Relaxed structures: SnO on HfSSe

In the stack, the two sheets are strained by up to about 3% to share a cell.

The stack (Hf12O20S12Se12Sn20), relaxed in r2SCAN+rVV10:
76
Lattice="7.4481 0 0 0 18.9821 0 0 0 23.1619" pbc="T T F"
S 0 2.119 6.997
S 3.725 2.119 6.997
S 1.862 5.283 7.004
S 5.586 5.283 7.004
S 0 8.444 7.002
S 3.724 8.444 7.002
S 1.862 11.611 6.994
S 5.586 11.611 6.994
S 0 14.77 6.995
S 3.724 14.77 6.995
S 1.862 17.938 6.999
S 5.586 17.938 6.999
Hf 1.862 3.158 8.39
Hf 5.586 3.158 8.39
Hf 0.001 6.325 8.389
Hf 3.725 6.325 8.389
Hf 1.862 9.492 8.387
Hf 5.586 9.492 8.387
Hf 0.001 12.655 8.382
Hf 3.725 12.655 8.381
Hf 1.862 15.815 8.383
Hf 5.586 15.815 8.383
Hf 0.001 18.978 8.386
Hf 3.725 18.978 8.386
Se 1.864 1.046 10.001
Se 5.588 1.046 10.001
Se 0 4.211 9.999
Se 3.724 4.211 9.999
Se 1.863 7.376 10.005
Se 5.587 7.376 10.005
Se 3.723 10.542 9.988
Se 7.447 10.542 9.988
Se 1.864 13.703 9.997
Se 5.588 13.703 9.997
Se 3.722 16.863 9.984
Se 7.446 16.863 9.984
Sn 0.308 2.071 13.794
Sn 4.032 2.071 13.794
Sn 0.31 5.867 13.795
Sn 4.034 5.867 13.795
Sn 0.311 9.654 13.802
Sn 4.035 9.654 13.802
Sn 0.307 13.456 13.796
Sn 4.031 13.456 13.796
Sn 0.313 17.259 13.805
Sn 4.037 17.259 13.805
O 0.311 0.172 14.963
O 4.035 0.172 14.963
O 2.171 2.067 14.995
O 5.895 2.067 14.995
O 0.309 3.967 14.959
O 4.033 3.967 14.959
O 2.172 5.865 14.997
O 5.896 5.865 14.997
O 0.311 7.762 14.964
O 4.035 7.762 14.964
O 2.173 9.661 15
O 5.897 9.661 15
O 0.309 11.558 14.959
O 4.034 11.558 14.959
O 2.171 13.458 14.996
O 5.895 13.458 14.996
O 0.31 15.356 14.96
O 4.034 15.356 14.96
O 2.174 17.254 15.002
O 5.898 17.254 15.002
Sn 2.171 0.173 16.162
Sn 5.895 0.173 16.162
Sn 2.172 3.967 16.159
Sn 5.896 3.967 16.159
Sn 2.172 7.762 16.163
Sn 5.896 7.762 16.163
Sn 2.17 11.559 16.16
Sn 5.894 11.559 16.16
Sn 2.171 15.353 16.161
Sn 5.895 15.354 16.161
